Relaxed surfaces of TmLuO4 (P21/m)

Miller indices refer to the conventional cell with roughly a = 6.7 Å, b = 3.6 Å, c = 6.1 Å, beta = 96.0°. A slab's termination, or an adsorbate's site, needn't be the most stable one. Unless it was free, the lattice is the bulk crystal's, which may come from another functional.

A (11-1) slab (8 Lu, 32 O and 8 Tm atoms), relaxed in r2SCAN+rVV10:
48
Lattice="7.0153 0 0 -2.4421 7.2309 0 0 0 25.5471" pbc="T T F"
O 2.119 2.523 7.783
O 0.898 6.15 7.785
O 6.054 2.474 8.09
O 4.835 6.097 8.109
Lu 1.893 0.441 8.385
Tm 0.667 4.052 8.375
Tm 3.971 3.125 8.726
Lu 2.745 6.741 8.737
O -0.362 1.316 8.797
O -1.576 4.931 8.801
O 3.788 1.092 9.427
O 2.565 4.706 9.414
O 1.44 0.087 10.508
O 0.223 3.697 10.503
O 4.242 3.488 10.951
O 3.024 7.101 10.96
Lu -0.008 1.617 11.172
Tm -1.232 5.227 11.17
Lu 3.334 0.712 11.527
Tm 2.119 4.331 11.522
O 4.895 2.444 11.748
O 3.679 6.055 11.753
O 1.891 2.257 12.206
O 0.668 5.874 12.201
O -0.399 1.236 13.341
O -1.617 4.85 13.346
O 3.613 1.049 13.799
O 2.387 4.668 13.794
Lu 5.175 2.78 14.02
Tm 3.947 6.392 14.025
Lu 1.5 1.876 14.376
Tm 0.283 5.496 14.377
O 4.266 0.005 14.596
O 3.042 3.623 14.587
O 0.053 3.406 15.039
O -1.172 7.027 15.044
O 4.721 2.4 16.12
O 3.501 6.018 16.133
O 0.627 5.793 16.746
Tm 4.537 0.368 16.821
O 1.855 2.177 16.75
Lu 3.321 3.983 16.81
Lu -0.4 3.052 17.162
Tm -1.616 6.672 17.172
O 1.231 4.627 17.438
O 2.454 1.018 17.457
O 6.389 0.97 17.764
O 5.168 4.574 17.762

A (201) slab (8 Lu, 32 O and 8 Tm atoms), relaxed in r2SCAN+rVV10:
48
Lattice="3.5936 0 0 0 14.4018 0 0 0 25.7046" pbc="T T F"
O 2.695 0.445 7.828
O 0.898 7.646 7.832
O 2.695 12.268 8.248
O 0.898 5.075 8.27
Tm 0.898 13.767 8.446
Lu 2.695 6.577 8.462
O 0.898 3.723 8.89
O 2.695 10.924 8.885
Tm 2.695 2.213 9.004
Lu 0.898 9.415 9.004
O 0.898 1.2 9.757
O 2.695 8.411 9.762
O 2.695 5.741 10.484
O 0.898 12.932 10.48
O 2.695 3.158 11.08
O 0.898 10.352 11.085
Tm 0.898 4.658 11.151
Lu 2.695 11.862 11.159
Lu 0.898 0.375 11.76
O 2.695 1.901 11.846
Tm 2.695 7.577 11.771
O 0.898 9.091 11.843
O 0.898 6.501 12.474
O 2.695 13.71 12.469
O 0.898 3.892 13.235
O 2.695 11.101 13.23
O 0.898 1.299 13.859
Lu 2.695 2.826 13.944
O 2.695 8.512 13.861
Tm 0.898 10.026 13.933
Lu 0.898 5.74 14.545
O 0.898 0.042 14.624
O 2.695 7.25 14.62
Tm 2.695 12.944 14.554
O 2.695 4.671 15.225
O 0.898 11.862 15.22
O 2.695 2.001 15.948
O 0.898 9.191 15.942
Tm 0.898 0.988 16.701
Lu 2.695 8.187 16.701
O 0.898 6.678 16.819
O 2.695 13.88 16.815
Lu 0.898 11.025 17.242
Tm 2.695 3.836 17.258
O 2.695 12.527 17.434
O 0.898 5.334 17.457
O 0.898 2.756 17.876
O 2.695 9.956 17.872

A (001) slab (4 Lu, 16 O and 4 Tm atoms), relaxed in r2SCAN+rVV10:
24
Lattice="3.5936 0 0 0 6.7332 0 0 0 25.5285" pbc="T T F"
O 0.898 3.041 7.642
O 2.695 6.417 7.64
Tm 2.695 4.229 8.149
Lu 0.898 0.866 8.152
O 2.695 1.635 9.488
O 0.898 4.998 9.475
O 2.695 2.987 10.073
O 0.898 6.346 10.071
Lu 2.695 0.326 11.404
Tm 0.898 3.698 11.396
O 0.898 1.548 11.885
O 2.695 4.92 11.889
O 2.695 0.332 13.644
O 0.898 3.693 13.639
Lu 0.898 1.553 14.124
Tm 2.695 4.915 14.133
O 2.695 2.267 15.458
O 0.898 5.625 15.455
O 0.898 0.244 16.04
O 2.695 3.615 16.053
Lu 2.695 1.013 17.376
Tm 0.898 4.383 17.38
O 0.898 2.195 17.888
O 2.695 5.572 17.886

A (11-2) slab (10 Lu, 40 O and 10 Tm atoms), relaxed in r2SCAN+rVV10:
60
Lattice="7.6322 0 0 -3.6954 8.5123 0 0 0 27.331" pbc="T T F"
O 2.121 4.196 7.619
O 1.24 1.28 8.328
O 5.038 1.769 8.435
Lu 2.976 2.538 8.642
O 1.024 4.054 8.608
Tm -0.534 2.469 8.675
Tm 5.025 0.114 9.915
O 3.869 6.667 9.896
O 0.036 6.768 9.883
Lu -2.459 8.478 9.975
O 3.145 1.032 10.341
O 7.017 1.05 10.294
O -0.888 3.827 10.389
O 3.102 3.834 10.447
Tm 1.125 4.93 10.659
O -1.188 6.718 10.705
O 2.602 6.758 10.654
Lu 4.917 4.931 10.888
O 5.323 0.5 12.118
Tm -0.82 2.331 12.081
Lu 2.99 2.327 12.081
O 1.491 0.487 12.167
O 1.103 3.392 12.368
O 4.926 3.379 12.479
O 0.876 6.123 12.665
O 4.681 6.134 12.694
O 0.286 0.49 13.002
O 4.142 0.491 12.987
Lu -1.004 7.174 13.012
Tm 2.764 7.18 13.057
O 3.213 2.75 14.344
O -0.563 2.751 14.329
Tm 0.896 4.573 14.274
Lu 4.663 4.579 14.319
O -1.021 5.619 14.637
O 2.783 5.63 14.666
O -1.266 8.374 14.853
O 2.556 8.361 14.963
Tm 0.543 0.91 15.25
Lu 4.364 0.914 15.25
O 2.032 2.74 15.213
O 5.864 2.753 15.164
Lu -1.257 6.821 16.443
O 4.848 5.035 16.626
O 1.058 4.994 16.677
Tm 2.535 6.823 16.672
O -3.085 7.926 16.942
O 0.558 7.919 16.884
O 0.338 2.191 17.037
O 4.21 2.208 16.99
Tm 2.33 3.127 17.416
Lu 6.118 3.275 17.356
O 3.624 4.985 17.448
O -0.209 5.086 17.435
Lu 4.379 0.702 18.69
Tm 0.257 0.771 18.656
O 2.636 7.698 18.723
O 2.317 1.471 18.896
O 6.115 1.96 19.003
O 1.538 7.557 19.712

A (11-1) slab (12 Lu, 48 O and 12 Tm atoms), relaxed in r2SCAN+rVV10 with the first 24 atoms held:
72
Lattice="7.0153 0 0 -2.4421 7.2309 0 0 0 31.2637" pbc="T T F"
O -0.413 1.23 13.367
O -1.631 4.851 13.367
O 3.627 1.037 13.788
O 2.403 4.656 13.785
Lu 5.158 2.776 14.066
Tm 3.936 6.387 14.067
Lu 1.509 1.881 14.339
Tm 0.289 5.501 14.338
O 4.264 0.001 14.621
O 3.04 3.62 14.617
O 0.065 3.427 15.038
O -1.16 7.037 15.039
O 4.762 2.394 16.225
O 3.544 6.015 16.225
O 1.786 2.201 16.646
O 0.563 5.821 16.643
Tm 4.537 0.32 16.925
Lu 3.317 3.94 16.924
Lu -0.332 3.045 17.198
Tm -1.551 6.665 17.197
O 2.423 1.165 17.479
O 1.2 4.784 17.476
O 6.457 0.97 17.897
O 5.239 4.591 17.897
O 2.115 2.517 7.788
O 0.894 6.144 7.791
O 6.05 2.467 8.09
O 4.831 6.089 8.108
Lu 1.887 0.436 8.391
Tm 0.662 4.045 8.381
Tm 3.969 3.12 8.726
Lu 2.743 6.735 8.738
O -0.368 1.312 8.805
O -1.582 4.926 8.807
O 3.788 1.088 9.428
O 2.565 4.7 9.415
O 1.431 0.082 10.513
O 0.215 3.691 10.507
O 4.241 3.481 10.955
O 3.022 7.095 10.964
Lu -0.021 1.612 11.183
Tm -1.244 5.223 11.179
Lu 3.336 0.71 11.52
Tm 2.122 4.328 11.516
O 4.889 2.449 11.774
O 3.673 6.06 11.776
O 1.89 2.253 12.19
O 0.667 5.869 12.182
O 2.936 3.569 19.074
O 1.717 7.183 19.082
O -0.063 3.372 19.49
O -1.288 6.993 19.487
Tm 2.705 1.493 19.747
Lu 1.49 5.112 19.744
Tm 6.071 0.598 20.085
Lu 4.847 4.21 20.081
O 0.586 2.34 20.308
O -0.638 5.957 20.3
O 4.611 2.13 20.756
O 3.396 5.739 20.751
O 2.261 1.121 21.849
O 1.039 4.734 21.836
O 6.408 0.895 22.457
Tm 0.857 2.702 22.538
O 5.194 4.509 22.458
Lu -0.359 6.318 22.526
Tm 4.165 1.776 22.883
Lu 2.939 5.386 22.872
O 5.792 3.355 23.174
O 4.569 6.963 23.156
O 2.712 3.304 23.475
O 1.49 6.908 23.472
